Relaxed structures from a DFT study of these cases:
- a Zn vacancy near the interface of amorphous HfO2 on amorphous InGaZn4O7
- a Zn vacancy with added H near the interface of amorphous HfO2 on amorphous InGaZn4O7

They can include metastable forms and reference structures, such as a clean host or a free molecule. Learned potentials proposed many of the starting structures, and made any amorphous part.

A periodic cell (Ga11Hf40In11O157Zn43, charge +3, net moment 1 μB), relaxed in HSE06:
262
Lattice="11 0 0 0 11 0 0 0 26.5684" pbc="T T T"
O 4.394 8.644 0.092
O 10.968 7.081 0.516
O 2.974 6.496 0.666
In 1.483 2.492 0.878
O 6.771 8.973 0.897
O 9.75 9.453 0.885
Zn 0.174 10.77 1.037
Zn 7.332 7.109 1.076
O 6.173 5.545 1.34
O 5.159 0.008 1.441
Zn 2.884 8.379 1.41
Zn 5.988 1.751 1.503
O 1.364 4.461 1.503
O 1.878 9.959 1.48
In 8.029 10.473 1.533
O 10.884 1.553 2.009
Zn 4.403 5.973 1.977
Zn 3.337 0.069 2.136
Zn 10.197 7.858 2.158
O 7.838 1.387 2.264
O 2.618 1.832 2.515
Zn 5.534 9.215 2.462
O 5.344 3.205 2.563
O 8.879 4.071 2.641
Ga 9.32 2.322 2.738
Zn 6.89 4.329 2.708
O 8.452 7.168 2.729
O 4.29 7.805 2.826
Zn 1.51 5.144 3.277
O 0.118 6.476 3.64
O 7.09 9.933 3.573
O 3.488 5.431 3.681
Zn 0.978 1.78 3.764
In 3.731 3.149 3.792
O 4.042 10.455 3.939
O 10.252 9.143 3.957
In 9.043 5.611 4.091
Zn 8.16 8.503 4.262
Zn 5.804 0.091 4.516
O 9.943 1.8 4.471
O 1.723 3.477 4.466
Ga 3.761 7.131 4.509
O 7.081 4.756 4.625
O 2.234 8.288 4.711
Ga 0.417 7.912 4.751
Zn 10.047 10.882 4.757
O 4.963 1.914 5.08
Ga 2.775 10.025 5.139
O 1.341 0.305 5.183
Zn 6.325 3.23 5.486
O 8.261 7.111 5.573
O 9.981 4.823 5.838
O 5.055 7.38 5.782
Zn 0.944 4.464 5.984
Zn 9.51 2.926 6.087
Zn 6.478 6.031 6.065
O 2.208 5.826 6.448
O 9.104 10.584 6.414
O 0.038 7.82 6.538
O 6.105 10.737 6.504
Zn 4.597 1.121 6.835
Ga 1.197 1.227 6.797
O 7.744 2.344 6.763
O 5.34 4.343 6.839
O 3.467 9.809 6.841
O 0.323 2.792 7.035
Zn 5.332 8.904 6.987
Ga 7.695 0.493 7.113
In 9.351 6.424 7.248
Zn 3.724 5.168 7.42
Zn 10.244 9.397 7.416
Zn 1.657 7.237 7.555
O 2.796 1.216 7.728
O 7.451 5.622 7.91
O 0.554 10.852 7.919
In 6.642 3.608 8.385
O 5.284 1.968 8.478
Ga 2.626 10.332 8.472
O 10.64 5.546 8.698
O 9.473 8.107 8.695
Zn 0.58 3.835 8.835
O 4.215 6.525 8.791
O 6.26 8.399 8.805
O 2.03 8.5 8.928
O 7.683 0.188 8.977
O 2.551 4.201 8.975
Zn 3.46 2.505 9.117
Zn 5.725 0.39 9.531
In 6.315 6.375 9.527
O 4.195 10.238 9.548
Ga 0.239 0.622 9.621
In 8.037 9.198 9.64
Zn 4.285 8.309 9.706
O 0.044 2.34 9.945
O 7.998 3.345 9.927
O 5.46 4.457 10.198
O 1.822 10.894 10.219
Ga 9.945 6.105 10.292
O 10.165 10.326 10.377
Zn 7.991 1.558 10.498
In 3.528 5.37 10.481
In 0.716 8.871 10.491
O 8.098 6.36 10.813
O 3.561 2.114 11.032
O 6.224 1.127 11.277
O 4.577 7.089 11.271
O 10.963 7.204 11.321
Zn 5.403 2.908 11.496
Zn 8.253 4.419 11.497
O 10.281 4.63 11.489
In 3.496 0.025 11.577
O 7.901 9.314 11.679
Zn 10.569 2.718 11.788
Zn 9.319 10.579 12.129
O 8.991 1.549 12.223
O 2.351 4.883 12.166
O 1.916 9.306 12.219
O 4.977 9.709 12.158
Zn 2.422 2.825 12.371
Zn 8.066 7.55 12.529
O 2.375 8.022 12.553
Zn 0.48 5.667 12.69
Ga 4.88 8.044 12.823
Zn 6.409 10.825 12.852
O 0.819 1.961 13.118
O 5.101 3.938 13.199
O 8.127 4.144 13.424
O 3.837 0.83 13.519
O 6.342 7.087 13.487
O 1.547 7.48 13.562
Ga 8.234 2.331 13.815
Zn 3.483 4.985 13.802
O 9.377 6.843 13.802
O 10.15 10.061 13.768
Zn 6.449 5.104 13.932
O 6.561 1.618 13.979
Zn 0.751 0.182 14.104
Zn 10.673 8.223 14.148
O 2.887 3.154 14.363
O 7.091 9.644 14.354
O 10.944 4.556 14.497
O 4.342 8.429 14.633
Hf 4.807 2.263 14.709
Zn 3.942 10.417 14.875
O 9.277 1.545 15.112
Hf 1.059 2.981 15.068
O 1.994 9.956 15.107
Hf 9.267 5.429 15.303
O 3.049 5.923 15.421
Hf 8.69 10.362 15.364
Hf 2.444 7.865 15.533
Hf 6.505 7.91 15.536
O 7.238 5.942 15.593
O 0.837 1.203 15.865
O 0.496 7.644 15.887
O 5.076 3.886 15.997
O 4.717 0.808 16.148
O 8.268 3.834 16.144
O 8.422 8.389 16.147
O 10.346 9.935 16.44
O 7.595 0.462 16.616
O 1.837 3.592 16.83
O 5.299 6.623 16.97
O 5.771 9.162 16.963
Hf 1.267 10.533 17.049
Hf 8.801 2.132 17.142
Hf 3.443 4.823 17.148
O 9.748 6.068 17.159
Hf 6.617 4.722 17.329
O 2.778 8.861 17.263
Hf 10.118 8.072 17.413
Hf 5.86 0.124 17.707
O 10.226 3.539 18.03
O 2.055 0.902 18.198
O 10.192 1.004 18.23
O 7.265 2.857 18.233
Hf 4.458 7.994 18.198
O 2.996 6.353 18.367
Hf 0.923 2.457 18.528
O 4.909 4.3 18.49
O 0.304 9.462 18.602
O 7.624 5.83 18.737
O 8.777 8.665 18.885
O 4.727 9.933 18.974
O 7.456 0.255 19.058
O 5.125 1.534 19.241
Hf 9.498 5.122 19.189
O 2.321 3.88 19.261
O 0.346 6.947 19.312
Hf 9.34 10.629 19.558
O 5.61 7.462 19.808
Hf 4.189 3.274 20.087
Hf 1.819 5.722 20.14
Hf 7.183 1.991 20.269
O 8.621 3.638 20.337
Hf 7.656 7.694 20.254
Hf 1.047 8.781 20.348
O 0.593 2.062 20.507
Hf 4.347 0.001 20.578
O 2.385 10.328 20.55
O 10.919 4.728 20.695
O 2.705 7.609 20.727
O 8.962 1.145 20.817
O 8.951 6.399 20.93
O 10.859 10.359 21.029
O 5.905 3.422 21.108
O 3.314 1.701 21.169
O 3.612 5.071 21.183
O 8.345 9.511 21.261
O 6.151 0.547 21.45
Hf 9.962 2.755 21.581
Hf 4.695 7.368 21.659
Hf 1.541 0.739 21.774
O 4.713 9.444 21.883
O 10.959 7.974 22.014
O 6.71 7.97 22.12
O 1.397 5.912 22.312
Hf 10.214 5.914 22.478
O 7.912 2.564 22.688
O 5.768 5.881 22.662
Hf 6.621 10.019 22.66
Hf 9.909 9.818 22.835
O 10.853 1.207 22.931
Hf 6.547 4.053 22.961
O 1.544 9.736 22.985
O 1.832 3.289 23.072
O 10.353 3.968 23.178
Hf 3.022 4.748 23.153
O 3.571 7.217 23.355
Hf 1.555 7.713 23.399
O 8.269 5.418 23.506
O 8.303 10.849 23.538
O 4.641 3.489 23.618
O 2.377 0.962 23.719
O 8.88 8.195 23.72
Hf 7.115 7.084 24.068
O 5.736 0.643 24.237
O 10.994 6.726 24.428
Hf 0.571 2.477 24.495
O 6.103 8.915 24.46
Hf 7.789 1.467 24.626
Hf 3.993 1.827 24.676
O 10.751 9.673 24.748
Zn 9.169 4.123 24.866
O 2.506 5.638 24.908
O 7.077 3.479 25.003
Hf 1.819 10.419 24.974
O 9.544 2.156 25.096
O 2.156 8.412 25.223
O 5.613 6.166 25.254
Hf 3.901 7.17 25.47
Hf 9.876 8.061 25.619
O 3.664 0.026 25.687
O 2.514 2.816 25.675
O 0.059 4.078 25.747
O 8.192 7.012 25.886
O 0.816 0.879 26.014
Hf 5.568 10.2 26.023
O 7.312 0.372 26.288
O 5.21 2.661 26.343
Zn 5.984 4.521 26.258
Hf 1.141 5.61 26.44

A periodic cell (Ga11Hf40In11O157Zn44), relaxed in r2SCAN:
263
Lattice="11 0 0 0 11 0 0 0 26.5684" pbc="T T T"
O 4.369 8.605 0.149
O 10.939 7.093 0.552
O 2.941 6.457 0.668
In 1.439 2.491 0.859
O 6.756 8.946 0.924
O 9.706 9.467 0.885
Zn 7.321 7.088 1.11
Zn 0.147 10.754 1.065
O 6.17 5.527 1.33
Zn 5.897 1.778 1.42
O 1.272 4.456 1.486
Zn 2.843 8.341 1.456
O 1.844 9.936 1.53
O 5.168 10.966 1.511
In 7.977 10.488 1.585
O 10.84 1.539 2.048
Zn 4.416 5.993 1.97
Zn 3.324 0.048 2.128
Zn 10.16 7.897 2.174
O 7.779 1.409 2.34
O 2.613 1.834 2.478
Zn 5.509 9.138 2.511
O 5.382 3.227 2.564
O 8.896 4.089 2.676
Zn 6.914 4.337 2.709
Ga 9.284 2.324 2.8
O 8.42 7.219 2.783
O 4.224 7.778 2.883
Zn 1.468 5.15 3.23
O 3.446 5.393 3.616
O 0.114 6.497 3.643
O 7.047 9.924 3.589
Zn 0.978 1.793 3.724
In 3.733 3.187 3.737
O 10.234 9.161 3.934
O 4.025 10.562 3.971
In 9.051 5.668 4.116
Zn 5.823 0.238 4.383
O 1.712 3.485 4.445
Zn 8.185 8.611 4.405
O 9.933 1.841 4.546
O 7.108 4.832 4.636
Ga 3.628 7.022 4.606
O 2.194 8.336 4.626
Ga 0.398 7.945 4.758
Zn 10.085 10.909 4.768
O 5.05 2.042 5.016
O 1.269 0.276 5.106
Ga 2.764 10.037 5.132
Zn 6.39 3.326 5.521
O 8.275 7.163 5.665
O 5.065 7.366 5.704
Zn 1.052 4.636 5.923
O 10.054 4.928 5.859
Zn 9.549 3.042 6.138
Zn 6.529 6.112 6.095
O 8.912 10.37 6.223
O 2.393 6.03 6.251
O 6.064 10.869 6.406
Ga 1.155 1.343 6.649
O 0.071 7.871 6.564
Zn 4.667 1.291 6.742
Zn 5.414 8.999 6.678
O 7.785 2.393 6.808
O 3.441 9.615 6.816
O 5.355 4.492 6.856
Ga 7.717 0.5 7.029
O 0.438 2.987 6.956
In 9.469 6.52 7.311
O 2.839 1.189 7.387
Zn 10.279 9.518 7.39
Zn 3.716 5.252 7.51
Zn 1.948 7.514 7.525
O 0.064 0.308 7.724
O 7.65 5.518 7.97
O 6.396 8.336 8.286
Ga 2.729 10.483 8.386
O 5.203 2.013 8.477
In 6.508 3.677 8.48
O 1.535 9.077 8.634
Zn 0.618 3.885 8.757
O 10.726 5.607 8.752
O 3.423 6.859 8.84
O 9.54 8.352 8.845
O 7.669 0.235 8.9
O 2.578 4.134 8.882
Zn 3.286 2.346 9.185
Zn 4.602 8.307 9.34
Zn 5.709 0.473 9.518
Ga 0.218 0.916 9.465
O 4.213 10.21 9.545
In 6.723 6.433 9.595
In 7.801 9.239 9.663
O 2.021 0.676 9.79
O 10.66 2.578 9.84
O 5.324 4.918 9.892
In 0.294 9.023 10.26
O 7.399 3.279 10.419
O 10.177 10.749 10.422
Zn 8.143 1.471 10.513
In 3.355 5.424 10.469
Ga 10.263 6.028 10.46
O 5.927 7.945 10.764
O 8.436 6.324 10.901
O 3.895 2.12 11.039
O 0.469 7.213 11.166
O 6.402 0.813 11.278
In 3.415 0 11.512
Zn 5.705 2.745 11.603
Zn 8.379 4.43 11.652
O 10.381 4.625 11.688
O 8.172 9.309 11.699
Zn 10.721 2.696 11.792
O 1.692 9.753 11.889
O 2.23 4.6 12.079
O 3.707 6.803 12.144
Zn 9.45 10.68 12.238
O 9.061 1.629 12.289
Zn 2.114 7.918 12.258
Zn 2.654 2.671 12.413
Ga 5.158 7.907 12.491
Zn 8.23 7.567 12.585
O 4.749 9.694 12.556
Zn 6.478 10.683 12.85
O 0.945 1.817 12.98
O 5.135 3.915 13.143
Zn 0.571 5.439 13.059
O 6.488 7.021 13.412
O 3.724 0.901 13.471
O 8.167 4.144 13.557
Zn 3.487 5.072 13.607
Zn 1.056 10.873 13.708
O 1.37 7.095 13.815
O 10.205 9.955 13.839
O 6.557 1.64 13.907
Ga 8.267 2.313 13.892
Zn 6.423 5.069 13.944
O 9.469 6.746 13.859
O 7.104 9.6 14.343
O 2.904 3.179 14.393
Zn 10.75 8.12 14.354
O 10.888 4.298 14.613
Zn 4.084 10.234 14.589
Hf 4.783 2.205 14.715
O 4.484 8.228 14.788
O 2.159 9.695 14.873
Hf 1.082 2.701 15.001
O 9.341 1.548 15.181
Hf 9.232 5.304 15.309
O 3.103 5.735 15.426
Hf 8.726 10.33 15.368
Hf 2.57 7.693 15.46
Hf 6.462 7.849 15.537
O 0.998 0.852 15.597
O 7.207 5.891 15.591
O 5.067 3.76 16.048
O 4.743 0.665 16.057
O 8.447 8.353 16.116
O 8.189 3.776 16.218
O 0.633 7.924 16.181
O 7.549 0.457 16.565
O 10.249 9.994 16.593
O 1.795 3.319 16.814
Hf 1.303 10.271 16.872
O 5.346 6.557 17.033
Hf 3.365 4.627 17.123
O 9.779 6.03 17.111
O 5.873 9.083 17.055
Hf 8.726 2.086 17.217
O 2.878 8.781 17.216
Hf 6.574 4.712 17.369
Hf 10.065 8.034 17.461
Hf 5.839 0.053 17.682
O 1.92 0.696 18.094
O 10.23 3.513 18.07
Hf 4.447 7.919 18.213
O 10.13 1.026 18.296
O 7.225 2.849 18.321
O 2.939 6.222 18.308
Hf 0.885 2.299 18.529
O 4.864 4.26 18.507
O 0.297 9.392 18.65
O 7.658 5.799 18.738
O 8.727 8.658 18.925
O 7.465 0.262 19.035
O 4.705 9.875 18.986
O 5.075 1.483 19.225
O 2.293 3.788 19.23
Hf 9.538 5.104 19.184
O 0.258 6.83 19.324
Hf 9.339 10.598 19.572
O 5.612 7.404 19.845
Hf 4.167 3.22 20.094
Hf 1.818 5.662 20.088
Hf 7.181 1.972 20.316
Hf 7.636 7.682 20.305
O 8.623 3.624 20.38
Hf 1.042 8.759 20.373
O 0.601 1.985 20.529
O 2.733 7.56 20.611
O 2.368 10.298 20.572
Hf 4.33 10.962 20.573
O 10.918 4.66 20.743
O 8.958 1.108 20.855
O 8.953 6.39 20.939
O 5.877 3.402 21.117
O 10.853 10.329 21.062
O 3.303 1.659 21.193
O 3.557 4.997 21.194
O 8.325 9.501 21.298
O 6.137 0.508 21.449
Hf 9.98 2.729 21.578
Hf 4.664 7.359 21.679
Hf 1.554 0.702 21.846
O 4.681 9.427 21.904
O 10.93 7.971 22.066
O 6.682 7.966 22.171
O 1.384 5.929 22.315
Hf 10.197 5.88 22.468
O 7.841 2.521 22.68
O 5.715 5.865 22.663
Hf 6.565 10.022 22.727
Hf 9.857 9.853 22.853
O 10.815 1.137 22.957
O 1.719 3.249 22.973
Hf 6.523 4.05 22.979
O 1.615 9.709 23.015
Hf 2.943 4.673 23.146
O 10.282 3.927 23.212
O 8.253 5.47 23.44
O 3.541 7.266 23.371
Hf 1.512 7.698 23.467
O 4.604 3.463 23.638
O 8.256 10.87 23.57
O 2.334 0.983 23.794
O 8.81 8.249 23.791
Hf 7.084 7.056 24.103
O 5.701 0.571 24.247
Hf 0.521 2.455 24.493
O 10.938 6.701 24.48
O 6.025 8.866 24.516
Hf 7.739 1.494 24.662
O 10.755 9.656 24.744
Hf 4.037 1.87 24.861
Zn 9.119 4.129 24.904
O 2.444 5.657 24.872
O 7.163 3.565 24.981
Hf 1.815 10.415 25.008
O 9.525 2.079 25.117
O 5.576 6.1 25.274
O 2.122 8.396 25.293
Hf 3.89 7.151 25.481
O 2.374 2.891 25.604
Hf 9.831 8.074 25.643
O 3.636 0.009 25.778
O 10.963 4.089 25.75
O 8.171 6.976 25.917
O 0.793 0.857 26.068
Hf 5.539 10.169 26.067
O 7.272 0.373 26.326
Zn 5.891 4.384 26.277
O 5.094 2.586 26.379
Hf 1.079 5.618 26.413

A periodic cell (Ga11HHf40In11O157Zn43, charge -1), relaxed in r2SCAN:
263
Lattice="11 0 0 0 11 0 0 0 26.5684" pbc="T T T"
O 4.372 8.596 0.129
O 10.942 7.089 0.55
O 2.938 6.451 0.651
In 1.458 2.491 0.837
O 6.752 8.943 0.914
O 9.703 9.467 0.891
Zn 7.325 7.081 1.109
Zn 0.139 10.762 1.05
O 6.158 5.519 1.321
Zn 5.882 1.767 1.422
O 1.274 4.454 1.463
Zn 2.849 8.341 1.45
O 1.845 9.937 1.487
O 5.153 10.952 1.519
In 7.972 10.481 1.587
O 10.842 1.551 2.023
Zn 4.408 5.99 1.97
Zn 3.31 0.034 2.15
Zn 10.158 7.898 2.183
O 7.779 1.411 2.317
O 2.609 1.835 2.472
Zn 5.522 9.111 2.51
O 5.381 3.206 2.588
O 8.88 4.088 2.681
Zn 6.905 4.332 2.699
Ga 9.282 2.323 2.786
O 8.413 7.226 2.768
O 4.22 7.771 2.877
Zn 1.448 5.141 3.216
O 3.433 5.388 3.606
O 0.104 6.487 3.642
O 7.032 9.928 3.584
Zn 0.967 1.811 3.714
In 3.718 3.185 3.749
O 10.251 9.146 3.918
O 3.98 10.547 4.003
In 9.021 5.688 4.112
Zn 5.776 0.212 4.383
O 1.697 3.499 4.444
O 9.945 1.836 4.523
Zn 8.212 8.691 4.481
O 7.067 4.847 4.625
Ga 3.599 7.004 4.619
O 2.181 8.325 4.575
Ga 0.392 7.925 4.774
Zn 10.149 10.899 4.769
O 5.011 2.021 5.033
O 1.263 0.275 5.091
Ga 2.729 10.005 5.166
Zn 6.356 3.321 5.473
O 8.257 7.166 5.645
O 5.043 7.359 5.705
O 10.033 4.931 5.836
Zn 1.031 4.669 5.933
Zn 9.548 3.046 6.104
Zn 6.498 6.103 6.097
O 8.907 10.319 6.138
O 2.384 6.063 6.263
O 6.011 10.822 6.386
Ga 1.172 1.333 6.646
O 0.102 7.893 6.581
O 7.758 2.381 6.717
Zn 5.367 8.959 6.74
Zn 4.678 1.285 6.785
Ga 7.705 0.462 6.931
O 0.445 2.974 6.935
O 5.278 4.437 6.852
O 3.285 9.469 6.882
In 9.425 6.555 7.311
O 2.846 1.115 7.385
Zn 3.67 5.256 7.534
Zn 1.992 7.661 7.543
Zn 10.246 9.504 7.478
O 0.08 0.283 7.699
O 7.546 5.514 7.922
O 6.345 8.345 8.344
In 6.519 3.643 8.41
O 5.214 1.972 8.537
Ga 2.668 10.455 8.463
O 7.735 0.252 8.749
O 10.559 5.438 8.685
O 9.394 8.267 8.746
Zn 0.596 3.813 8.762
O 3.468 6.916 8.845
O 1.443 9.092 8.843
O 2.55 4.153 8.928
Zn 3.297 2.367 9.238
Zn 4.636 8.37 9.447
Ga 0.224 0.843 9.461
Zn 5.803 0.475 9.61
In 6.658 6.448 9.574
O 4.207 10.258 9.58
O 2.039 0.766 9.814
In 7.82 9.294 9.794
O 10.651 2.505 9.87
O 5.261 4.881 9.956
Zn 8.278 1.393 10.396
O 7.32 3.118 10.388
Ga 10.155 5.89 10.39
O 10.139 10.724 10.368
In 3.163 5.604 10.496
In 0.222 8.894 10.576
O 6.045 7.994 10.85
O 8.325 6.089 10.859
O 4.012 2.107 11.073
O 0.508 6.915 11.056
O 6.987 10.948 11.098
Zn 5.508 3.393 11.319
O 8.974 8.796 11.539
In 3.334 10.969 11.527
Zn 8.351 4.247 11.647
O 10.325 4.516 11.678
Zn 10.792 2.638 11.841
O 1.596 9.858 11.97
O 2.195 4.575 12.094
O 3.821 6.711 12.194
Zn 9.322 10.61 12.195
O 9.088 1.606 12.259
Zn 2.726 2.68 12.469
Zn 8.233 7.342 12.527
Ga 5.12 7.941 12.534
O 4.734 9.754 12.555
H 1.775 7.887 12.742
Zn 0.553 5.622 12.841
Zn 6.388 10.763 12.935
O 5.17 4 13.138
O 0.981 1.861 13.176
O 3.73 0.98 13.48
Zn 3.526 5.223 13.523
O 6.504 7.069 13.466
O 1.44 7.45 13.544
O 8.166 4.123 13.587
Zn 1.023 10.872 13.562
O 6.551 1.599 13.76
Ga 8.267 2.281 13.825
O 9.589 6.685 13.799
O 10.195 10.059 13.842
Zn 6.45 5.095 14.047
Zn 10.687 8.207 14.25
O 7.198 9.626 14.317
O 3.008 3.283 14.435
O 0.01 4.428 14.626
Zn 4.079 10.377 14.64
Hf 4.851 2.301 14.654
O 4.508 8.407 14.781
O 2.079 10.059 15.035
O 9.28 1.524 15.149
Hf 1.175 2.893 15.083
Hf 9.316 5.337 15.327
O 3.096 5.963 15.323
Hf 2.559 7.908 15.354
Hf 8.788 10.356 15.395
Hf 6.545 7.912 15.517
O 7.304 5.96 15.635
O 5.235 3.901 15.931
O 4.82 0.788 16.049
O 0.613 7.762 15.984
O 8.524 8.368 16.115
O 8.284 3.812 16.23
O 0.779 1.384 16.276
O 7.622 0.444 16.64
O 10.38 9.988 16.552
O 1.974 3.618 16.861
Hf 3.541 4.893 17.009
O 5.305 6.556 16.975
O 5.922 9.112 17.048
Hf 1.356 10.477 17.007
O 9.81 6.039 17.148
Hf 8.84 2.103 17.192
O 2.877 8.823 17.159
Hf 6.668 4.699 17.368
Hf 10.204 8.038 17.439
Hf 5.876 0.102 17.692
O 10.28 3.521 18.078
Hf 4.468 7.968 18.167
O 2.158 0.736 18.301
O 10.145 0.984 18.343
O 7.291 2.821 18.286
Hf 0.999 2.346 18.393
O 4.912 4.255 18.443
O 3.012 6.286 18.375
O 0.481 9.351 18.59
O 7.674 5.832 18.744
O 8.837 8.649 18.922
O 4.685 9.917 18.943
O 7.42 0.222 19.105
O 5.117 1.516 19.225
Hf 9.575 5.136 19.18
O 0.273 6.821 19.291
O 2.267 3.782 19.356
Hf 9.304 10.62 19.598
O 5.614 7.443 19.811
Hf 4.173 3.241 20.045
Hf 1.82 5.656 20.118
Hf 7.18 1.992 20.328
Hf 7.659 7.691 20.267
O 8.637 3.637 20.364
Hf 1.063 8.773 20.396
O 0.601 1.989 20.462
O 2.389 10.296 20.638
Hf 4.339 10.98 20.562
O 10.918 4.69 20.747
O 2.699 7.566 20.707
O 8.946 1.127 20.876
O 8.952 6.398 20.939
O 10.844 10.323 21.034
O 5.877 3.433 21.099
O 3.336 1.683 21.179
O 3.595 5.035 21.207
O 8.319 9.502 21.297
O 6.127 0.528 21.466
Hf 10.024 2.741 21.524
Hf 4.678 7.334 21.662
Hf 1.562 0.764 21.805
O 4.712 9.417 21.862
O 10.937 7.939 22.049
O 6.701 7.947 22.147
O 1.39 5.887 22.327
Hf 10.182 5.884 22.482
O 7.805 2.512 22.677
O 5.733 5.866 22.671
Hf 6.587 10.007 22.694
O 10.822 1.144 22.931
O 1.712 3.196 22.913
Hf 9.899 9.84 22.862
Hf 6.512 4.04 22.982
O 1.517 9.696 23.021
Hf 2.931 4.628 23.132
O 10.286 3.915 23.192
O 3.578 7.296 23.374
Hf 1.544 7.675 23.439
O 8.263 5.458 23.451
O 4.602 3.446 23.629
O 8.275 10.854 23.559
O 2.356 0.952 23.772
O 8.844 8.223 23.77
Hf 7.092 7.057 24.091
O 5.705 0.575 24.251
Hf 0.507 2.451 24.474
O 10.961 6.706 24.477
O 6.057 8.875 24.499
Hf 7.739 1.476 24.642
O 2.455 5.649 24.843
O 10.721 9.694 24.788
Hf 4.04 1.846 24.852
Zn 9.112 4.115 24.891
O 7.157 3.549 24.987
Hf 1.803 10.407 24.998
O 9.524 2.073 25.103
O 5.588 6.098 25.269
O 2.118 8.388 25.272
Hf 3.897 7.139 25.471
O 2.366 2.899 25.559
Hf 9.839 8.074 25.647
O 10.96 4.095 25.725
O 3.635 10.998 25.77
O 8.171 6.99 25.912
O 0.799 0.869 26.054
Hf 5.542 10.163 26.06
O 7.27 0.367 26.321
Zn 5.885 4.373 26.273
O 5.065 2.584 26.388
Hf 1.08 5.622 26.39
